Relaxed structures: amorphous Si51Al43B6 oxide

A learned potential made each cell by melting and quenching, and DFT then relaxed it at 0 K.

A cell of the glass, with its volume free (Al16B2O65Si19), relaxed in r2SCAN+rVV10:
102
Lattice="11.1995 0 0 0 11.1995 0 0 0 11.1995" pbc="T T T"
O 3.373 6.155 0.018
O 0.392 9.078 0.509
B 0.666 0.322 0.675
Si 7.07 0.193 0.815
O 5.913 1.352 0.901
O 4.456 8.004 1.142
O 6.256 10.034 1.123
O 10.643 0.577 1.183
Al 10.224 5.917 1.151
O 1.836 0.191 1.343
O 2.135 4.256 1.413
O 7.989 7.685 1.526
Si 3.361 6.836 1.557
O 4.555 3.468 1.69
O 7.28 3.211 1.933
O 1.923 7.344 1.897
Si 0.73 8.425 1.893
O 8.119 0.61 2.001
Si 5.819 2.521 2.015
Al 5.042 9.435 2.142
O 9.381 4.841 2.167
O 10.657 7.372 2.171
Si 9.622 0.247 2.414
Si 3.358 4.228 2.483
O 3.919 5.812 2.621
Al 9.175 8.275 2.635
O 9.644 9.877 2.747
Si 7.996 4.332 2.834
O 3.65 10.245 2.807
Si 2.132 10.794 2.844
O 6.868 5.48 2.924
O 1.127 9.49 3.04
O 5.951 8.429 3.474
O 5.484 2.109 3.558
O 10.125 1.136 3.657
Al 6.928 6.957 3.709
O 1.618 0.778 3.833
O 2.951 3.856 3.975
O 6.14 10.907 3.994
O 8.627 7.468 4.061
O 8.291 3.779 4.357
Si 0.253 1.314 4.576
Si 5.793 1.118 4.787
Si 6.03 9.5 4.759
O 0.341 2.87 4.964
O 7.135 1.674 5.539
Al 3.067 4.689 5.497
O 4.577 5.532 5.543
O 6.999 6.466 5.512
Al 8.811 6.683 5.623
O 7.423 9.366 5.572
Al 0.123 4.403 5.738
O 4.785 9.22 5.659
O 11.189 0.253 5.833
O 4.642 0.783 5.846
Si 7.816 3.119 5.763
O 1.488 5.639 5.785
O 10.07 5.588 5.8
O 2.266 10.193 5.831
Si 5.937 5.485 6.335
Al 3.871 10.509 6.402
O 6.709 4.083 6.486
Si 0.855 10.258 6.518
O 0.204 8.66 6.58
O 9.093 3.021 6.765
Al 1.156 6.996 6.909
O 2.956 3.773 6.955
O 8.813 7.793 7.064
Si 7.664 9.026 7.114
O 0.344 3.746 7.457
O 2.653 7.598 7.476
O 5.752 6.143 7.832
O 6.327 8.465 7.79
Al 10.271 8.328 7.951
O 8.371 10.157 7.958
Si 10.042 3.172 8.072
Si 1.943 3.455 8.123
O 3.805 10.016 8.079
O 0.828 10.562 8.126
B 5.617 7.423 8.21
O 11.126 6.795 8.336
O 1.963 1.929 8.557
Si 3.208 8.635 8.576
O 10.341 1.767 8.754
Al 0.638 0.933 8.912
O 9.63 4.371 9.048
O 4.599 7.74 9.189
O 2.008 4.43 9.407
O 10.265 9.243 9.44
Al 10.438 5.755 9.651
Al 8.584 9.99 9.701
O 2.203 8.721 9.813
O 7.822 8.499 10.133
Al 0.723 9.588 10.076
O 0.752 0.152 10.483
O 7.942 0.046 10.666
Al 4.874 7.066 10.8
O 9.222 6.409 10.878
O 6.452 6.461 10.92
Al 1.969 4.949 11.038
O 0.29 5.579 11.116
Si 7.817 7.291 11.159

A cell of the glass, with its volume free (Al16B2O65Si19), relaxed in r2SCAN+rVV10:
102
Lattice="10.9795 0 0 0 10.9795 0 0 0 10.9795" pbc="T T T"
Al 5.608 3.719 0.016
O 8.627 4.87 0.42
O 10.598 6.811 0.488
O 2.072 5.42 0.589
O 9.22 0.287 0.735
O 6.794 2.605 0.713
O 1.575 2.018 0.846
Al 8.512 3.214 0.937
O 1.852 10.482 0.97
Al 3.123 2.584 1.343
Al 6.007 0.951 1.398
O 5.226 4.831 1.369
Al 3.451 5.46 1.635
O 4.185 1.203 1.731
O 4.294 9.594 1.977
O 3.697 7.016 2.236
Al 3.092 10.765 2.156
Al 8.904 0.262 2.392
O 8.882 2.371 2.486
O 3.164 3.912 2.501
O 8.755 7.21 2.532
O 6.245 8.043 2.467
O 7.089 0.079 2.564
Si 4.667 8.198 2.633
B 9.685 8.254 2.612
O 8.983 9.466 2.562
O 7.503 4.833 2.817
Si 5.921 4.491 2.852
O 10.975 8.201 2.894
O 5.758 2.876 3.122
Al 7.274 9.281 3.11
Si 8.432 5.987 3.538
O 0.92 3.802 3.815
O 9.865 5.323 3.778
O 5.149 5.321 3.937
O 9.703 0.747 4.033
O 2.781 10.867 3.973
Si 8.934 2.249 4.124
Al 2.576 3.762 4.172
O 4.451 8.626 4.275
O 5.362 0.679 4.639
Si 5.913 2.16 4.601
Al 0.267 8.247 4.617
Si 10.757 4.399 4.732
O 7.514 2.073 4.792
O 3.059 2.281 4.845
O 7.492 9.026 4.819
O 7.656 6.414 4.908
O 1.667 7.3 4.987
Al 4.31 10.357 4.968
O 9.733 3.195 5.128
O 0.228 9.85 5.246
Si 2.366 0.923 5.278
O 9.803 7.654 5.341
O 2.986 5.005 5.418
Si 10.505 0.249 5.506
O 0.835 1.235 5.64
Al 4.813 5.22 5.645
Si 8.249 7.825 5.598
B 4.817 8.149 5.581
O 5.357 3.273 5.662
O 0.436 5.146 6.015
Si 1.798 6.063 5.975
O 4.841 6.939 6.026
O 4.988 9.308 6.308
O 3.271 0.077 6.398
O 9.379 0.541 6.582
O 8.026 7.922 7.19
Al 5.629 3.138 7.447
O 5.345 4.943 7.357
O 2.186 6.555 7.44
O 7.124 2.401 7.64
Al 8.701 1.757 7.658
Al 4.27 10.096 7.742
O 9.99 2.775 8.129
O 4.192 2.562 8.233
O 5.734 10.764 8.419
O 3.352 8.815 8.462
Si 2.815 7.331 8.711
Si 7.698 7.793 8.744
Si 5.388 5.785 8.769
O 6.242 7.126 8.811
O 1.711 3.234 9.218
O 8.406 0.672 9.252
O 3.927 6.26 9.277
Si 3.107 2.468 9.381
Al 10.958 3.381 9.359
O 8.742 6.819 9.528
O 7.642 9.218 9.49
Si 6.915 10.677 9.511
O 6.054 4.625 9.657
O 2.771 0.898 9.776
O 1.61 7.334 9.805
O 10.865 5.12 9.89
O 0.18 0.54 9.987
Si 9.637 0.967 10.368
Si 9.502 5.932 10.616
O 9.745 2.596 10.71
O 3.934 3.084 10.779
Si 0.973 6.216 10.754
O 6.309 0.097 10.917
Si 1.554 0.663 10.888

A cell of the glass, with its volume free (Al15B3O63Si18), relaxed in r2SCAN+rVV10:
99
Lattice="11.1217 0 0 0 11.1217 0 0 0 11.1217" pbc="T T T"
O 10.87 0.5 0.338
Si 4.566 6.049 0.299
Si 9.698 1.585 0.398
O 10.362 3.049 0.599
Si 0.469 4.109 0.745
O 6.223 10.817 0.828
O 4.039 2.647 1.09
O 3.481 5.197 1.152
O 10.975 5.567 1.207
O 4.708 7.424 1.191
Si 9.912 8.913 1.388
B 9.77 5.958 1.639
O 8.795 1.227 1.769
O 1.568 3.561 1.805
Si 3.182 3.805 1.901
O 8.741 5.11 1.856
O 9.54 7.344 1.942
Al 7.568 10.996 1.912
O 8.494 9.509 1.971
O 0.047 9.475 2.136
B 5.546 7.826 2.185
O 6.766 7.285 2.267
O 2.878 10.107 2.819
O 6.504 4.332 3.131
O 5.204 8.818 3.081
Al 1.438 9.237 3.06
Al 8.112 7.743 3.181
Si 8.053 4.674 3.276
O 3.709 3.704 3.404
O 7.224 0.736 3.52
Al 8.877 1.668 3.529
O 1.55 7.602 3.68
O 8.823 3.354 3.82
Si 4.153 9.841 3.754
O 4.969 0.126 3.922
Al 5.264 3.667 4.094
O 8.319 6.109 4.13
O 10.004 0.584 4.233
B 5.984 0.942 4.156
O 8.073 8.823 4.541
O 0.615 9.58 4.764
O 5.806 2.087 4.925
Si 0.798 7.86 5.068
O 3.704 9.373 5.221
O 10.523 7.159 5.286
Si 10.767 10.843 5.344
O 5.307 4.265 5.728
Al 9.066 6.376 5.75
Si 8.352 9.205 6.064
O 0.54 0.636 6.297
O 9.729 9.995 6.26
O 1.735 7.662 6.366
O 8.814 4.951 6.598
Al 5.425 2.72 6.771
O 7.241 10.167 6.765
Si 5.073 5.334 6.937
O 3.489 5.652 6.924
O 5.966 6.629 6.889
O 8.387 7.75 6.861
Al 3.524 9.568 6.898
O 3.78 2.323 7.171
Si 2.577 6.858 7.489
O 4.767 10.642 7.486
O 6.581 1.536 7.581
Si 6.27 11.012 7.71
Al 0.932 0.192 7.895
O 3.659 8.05 7.882
O 1.58 3.714 8.007
O 2.279 10.172 7.96
O 5.56 4.234 8.077
Al 7.137 7.212 8.053
Si 2.746 2.65 8.349
Al 8.884 4.743 8.285
O 1.574 6.293 8.6
O 2.02 1.265 8.892
O 10.46 4.94 8.871
O 10.808 10.762 8.942
O 7.956 3.446 8.999
Si 0.906 4.851 8.977
O 7.672 5.865 9.014
O 6.331 8.368 9.014
Al 7.364 1.848 9.359
Al 4.682 8.063 9.352
O 6.561 11.093 9.372
Al 6.571 4.495 9.602
Al 2.855 10.775 9.62
O 3.545 3.2 9.664
O 4.036 6.624 10.007
O 4.325 9.629 10.134
O 6.032 2.611 10.297
O 4.242 0.783 10.413
O 8.652 1.31 10.36
O 1.244 4.403 10.497
Si 0.054 10.365 10.456
O 1.631 10.093 10.628
Si 5.455 10.737 10.566
Si 4.476 2.425 10.698
O 10.166 9.119 10.932
O 5.837 5.132 11.047

A cell of the glass, with its volume free (Al16B2O65Si19), relaxed in r2SCAN+rVV10:
102
Lattice="11.0309 0 0 0 11.0309 0 0 0 11.0309" pbc="T T T"
O 1.98 7.656 0.081
O 7.794 9.126 0.24
Si 10.565 4.494 0.328
O 9.554 11 0.346
O 5.666 4.827 0.415
O 8.99 4.038 0.551
Si 9.458 9.411 0.563
Al 0.206 0.257 0.685
Al 7.335 4.896 0.725
O 7.859 6.666 0.737
O 2.935 4.333 0.787
O 0.265 9.439 0.816
Si 1.462 8.484 1.457
O 5.398 9.86 1.497
Al 3.855 10.597 1.549
O 11.018 4.236 1.896
O 2.583 9.518 1.917
O 0.596 1.225 2.013
O 9.424 8.496 1.961
Al 1.869 4.162 2.154
Si 8.267 7.441 2.228
Al 9.247 3.394 2.32
O 7.56 4.356 2.412
O 8.948 1.721 2.504
O 0.967 7.51 2.618
O 6.893 8.006 2.783
Si 6.203 9.468 2.801
O 3.987 0.78 2.862
O 4.649 3.994 2.911
B 1.338 1.548 3.101
O 1.961 2.778 3.149
O 7.423 10.491 3.11
Al 4.871 2.299 3.249
O 2.446 5.457 3.303
O 8.766 6.352 3.334
Si 7.812 0.996 3.38
O 6.52 1.922 3.402
Si 4.042 5.232 3.709
O 4.762 6.682 3.658
Si 7.952 5.034 3.844
O 1.549 0.687 4.147
Al 1.603 6.909 4.134
O 5.139 9.303 4.055
O 9.057 3.85 4.207
Al 3.21 0.597 4.542
Si 4.395 7.977 4.633
O 2.819 8.015 4.736
O 8.486 0.966 4.929
O 4.151 2.185 4.911
O 6.82 5.242 4.917
O 4.02 4.864 5.302
Al 9.248 2.554 5.429
O 0.866 6.295 5.589
O 10.928 2.717 5.699
Si 3.947 3.395 5.971
O 3.524 10.726 5.985
O 5.126 7.613 6.099
Al 6.389 6.335 6.158
O 5.919 0.695 6.37
Al 7.609 0.674 6.543
O 2.462 3.158 6.501
Si 0.949 2.981 6.831
O 7.722 7.304 6.774
O 8.26 2.294 6.892
Si 4.617 0.072 7.086
O 5.025 3.475 7.148
O 8.5 4.889 7.21
Al 0.655 6.168 7.247
O 0.546 4.39 7.805
O 5.68 5.944 7.792
Si 8.569 6.381 7.773
O 5.286 9.692 7.817
O 7.88 10.495 7.787
O 10.155 6.792 7.942
Al 5.237 7.823 8.013
O 0.716 2.032 8.145
Al 8.133 3.477 8.16
O 4.076 0.951 8.327
Si 5.36 4.432 8.423
O 1.346 7.163 8.694
Si 6.675 10.078 8.771
Si 0.023 3.191 9.029
O 9.493 3.176 9.139
O 6.695 3.78 9.051
O 3.925 7.57 9.092
O 6.713 8.431 9.204
O 4.112 4.475 9.437
O 8.104 6.441 9.352
O 2.228 9.598 9.381
Al 10.803 7.17 9.602
Si 2.499 8.012 9.598
O 6.248 0.168 9.804
Al 4.733 1.029 9.954
O 9.626 8.332 10.184
B 2.324 10.735 10.162
Si 7.906 7.792 10.317
O 1.3 0.512 10.402
O 0.523 3.493 10.518
O 10.707 5.937 10.76
O 3.568 10.979 10.834
O 4.66 2.416 10.995
Si 4.311 4.007 11.028

A cell of the glass, with its volume free (Al16B2O65Si19), relaxed in r2SCAN+rVV10:
102
Lattice="11.289 0 0 0 11.289 0 0 0 11.289" pbc="T T T"
Al 10.687 5.14 0.064
O 9.487 4.068 0.538
Si 5.991 9.568 0.591
O 0.322 1.895 0.762
O 2.723 5.791 0.925
O 11.185 6.497 0.92
O 7.396 2.085 0.981
O 9.179 8.118 1.189
O 6.013 11.026 1.157
O 2.333 10.006 1.27
Si 4.251 5.785 1.388
O 4.875 4.325 1.554
O 6.232 8.375 1.643
Al 8.664 3.196 1.703
Si 10.489 7.478 2.004
Al 6.608 0.866 2.231
Si 0.177 1.647 2.33
O 0.17 8.615 2.524
O 0.364 0.158 2.708
O 4.581 6.718 2.651
Al 1.257 9.947 2.689
O 9.856 2.107 2.776
O 1.297 2.679 2.947
Al 4.782 3.336 2.931
O 7.929 4.211 2.942
O 5.463 1.824 3.022
Si 5.863 7.678 3.032
O 7.977 0.3 3.086
O 9.893 6.545 3.195
O 7.037 6.802 3.613
Al 8.439 5.847 3.686
Si 8.95 1.15 3.997
B 1.826 3.241 4.044
O 3.236 3.601 3.997
O 5.452 8.889 3.999
O 1.958 10.011 4.319
O 5.572 4.062 4.477
Al 7.333 3.692 4.559
O 9.937 0.329 4.91
O 8.116 2.214 4.882
O 1.161 3.494 5.169
O 8.32 5 5.291
Si 4.233 3.769 5.403
Si 5.006 9.203 5.501
Si 2.163 9.298 5.721
O 3.568 8.495 5.755
O 4.964 10.789 5.773
O 4.297 2.328 6.022
O 0.982 8.244 6.079
O 3.803 4.908 6.422
Al 10.354 0.033 6.527
Al 0.402 3.163 6.645
O 6.03 8.471 6.553
Al 4.943 0.914 6.737
B 11.218 8.519 6.899
O 0.023 1.473 7.024
Al 8.525 4.696 7.005
O 10.623 9.722 7.007
O 2.22 10.266 7.1
O 9.987 3.614 7.291
O 6.982 3.866 7.318
O 6.396 1.161 7.66
O 10.82 7.441 7.661
O 9.02 0.664 7.752
O 1.47 3.973 7.84
Al 3.234 4.519 7.995
O 8.622 6.056 8.055
Si 5.969 8.995 8.077
O 3.758 0.804 8.153
Al 10.051 2.038 8.196
O 4.522 9.667 8.329
O 7.219 10.015 8.252
Si 7.521 0.294 8.395
Si 3.179 10.553 8.364
O 4.486 3.366 8.674
Si 6.13 3.872 8.681
Si 9.783 6.897 8.75
O 5.825 5.383 9.115
Al 0.959 4.982 9.193
O 2.613 5.666 9.237
O 6.019 7.83 9.156
Al 3.868 1.862 9.599
O 10.877 2.146 9.648
O 10.737 5.787 9.576
O 9.298 7.999 9.81
O 6.984 3.23 9.89
O 2.604 10.604 9.877
O 7.648 0.75 9.955
Si 6.103 6.582 10.127
O 2.286 2.182 10.168
O 2.344 8.174 10.548
Si 0.792 2.477 10.65
O 5.171 1.586 10.682
Si 6.752 1.856 10.748
O 0.789 4.143 10.746
Al 2.944 6.617 10.704
O 7.316 9.311 10.947
O 7.446 6.645 11.01
Si 8.335 8.063 11.129
Si 2.92 9.562 11.149
O 4.785 6.484 11.158
O 4.555 9.375 11.162

A cell of the glass, with its volume free (Al16B2O65Si19), relaxed in r2SCAN+rVV10:
102
Lattice="10.9732 0 0 0 10.9732 0 0 0 10.9732" pbc="T T T"
Al 6.878 1.323 0.066
O 8.455 0.612 0.207
O 5.181 4.814 0.585
O 0.061 3.427 0.72
O 0.209 7.213 0.807
O 7.81 4.776 0.975
O 7.127 8.59 0.972
O 10.037 9.586 1.246
O 1.701 9.231 1.436
O 4.087 10.389 1.375
O 6.023 1.727 1.504
Si 0.231 8.546 1.72
Si 4.831 5.478 2.067
Si 10.755 3.563 2.286
O 5.938 6.612 2.28
Si 2.871 9.915 2.306
Si 7.037 7.823 2.386
Al 8.446 5.369 2.474
O 3.392 6.141 2.451
O 9.539 2.588 2.685
O 10.328 5.122 2.703
O 8.44 7.075 2.666
B 6.021 1.671 2.821
O 1.162 3.024 2.938
O 2.249 0.133 3.189
O 5.029 4.315 3.167
O 0.21 8.001 3.222
O 3.488 8.8 3.396
O 7.185 1.657 3.561
O 4.828 1.755 3.558
O 6.493 8.756 3.556
Si 8.306 2.797 3.747
O 7.806 4.3 3.661
Al 2.969 7.087 3.858
Al 10.873 6.439 3.988
Si 4.616 3.208 4.229
Al 5.039 8.879 4.406
Si 1.485 3.143 4.511
O 3.074 3.392 4.699
Al 1.746 0.257 4.771
O 1.605 6.475 4.78
O 0.547 4.287 5.089
O 8.933 2.532 5.206
O 9.626 6.399 5.197
O 4.266 7.375 5.205
O 1.124 1.76 5.355
O 5.272 10.201 5.433
O 5.556 3.386 5.545
O 1.791 9.99 5.892
O 7.706 0.463 6.307
Al 1.419 5.324 6.259
Si 8.546 1.818 6.569
Si 6.171 10.867 6.574
Si 9.569 6.177 6.775
Si 4.443 6.788 6.751
O 5.286 1.192 7.017
Si 5.685 2.736 7.014
O 3.212 5.692 6.953
O 5.941 6.346 6.999
O 1.789 3.679 7.195
O 0.109 5.904 7.272
O 10.538 9.851 7.304
O 9.883 1.953 7.431
Al 0.635 2.324 7.404
O 7.347 2.747 7.44
O 8.438 5.147 7.434
Si 1.13 10.174 7.356
O 8.793 7.491 7.544
O 6.34 9.853 7.782
O 1.376 0.771 7.861
O 4.161 7.914 7.934
O 4.802 3.527 8.058
Al 3.239 4.204 8.056
Al 7.266 6.444 8.158
Al 9.785 8.738 8.36
O 1.938 9.448 8.501
Al 7.998 3.865 8.745
Al 5.497 8.848 8.825
O 0.048 7.828 9.178
Al 2.904 8.285 9.212
O 0.84 2.618 9.349
O 6.713 7.72 9.328
O 6.912 5.149 9.419
O 9.508 3.815 9.524
Al 1.379 0.905 9.688
O 2.794 4.598 9.665
O 8.932 9.403 9.822
B 2.049 5.645 9.961
O 4.201 9.253 9.997
Si 10.93 3.723 10.141
O 0.576 5.357 10.08
O 2.427 6.908 10.083
O 6.974 2.938 10.237
O 10.961 0.127 10.304
O 5.672 0.29 10.294
O 2.946 0.651 10.327
Si 10.628 6.829 10.334
O 9.03 6.698 10.388
Al 7.932 8.061 10.551
Si 4.229 10.766 10.763
Si 6.647 4.436 10.916
Si 9.608 10.522 10.926
